Relaxed structures from a DFT study of a free-standing 2.99 nm thick (0001) film of Ru (P63/mmc); 14 atomic layers

They can include metastable forms, forms that only their symmetry keeps from distorting, and reference structures, such as a clean host or a free molecule. Many lattices were held, and may come from another functional.

A film (14 Ru atoms), relaxed in PBEsol:
14
Lattice="2.7087 0 0 1.3543 2.3458 0 0 0 42.7" pbc="T T F"
Ru 2.709 1.564 7.635
Ru 1.354 0.782 9.674
Ru 2.709 1.564 11.792
Ru 1.354 0.782 13.93
Ru 2.709 1.564 16.05
Ru 1.354 0.782 18.164
Ru 2.709 1.564 20.286
Ru 1.354 0.782 22.414
Ru 2.709 1.564 24.536
Ru 1.354 0.782 26.65
Ru 2.709 1.564 28.77
Ru 1.354 0.782 30.908
Ru 2.709 1.564 33.026
Ru 1.354 0.782 35.065

A film (14 Ru atoms), relaxed in r2SCAN:
14
Lattice="2.7087 0 0 1.3543 2.3458 0 0 0 42.7" pbc="T T F"
Ru 2.709 1.564 7.56
Ru 1.354 0.782 9.607
Ru 2.709 1.564 11.745
Ru 1.354 0.782 13.887
Ru 2.709 1.564 16.021
Ru 1.354 0.782 18.148
Ru 2.709 1.564 20.282
Ru 1.354 0.782 22.418
Ru 2.709 1.564 24.552
Ru 1.354 0.782 26.679
Ru 2.709 1.564 28.813
Ru 1.354 0.782 30.955
Ru 2.709 1.564 33.093
Ru 1.354 0.782 35.14
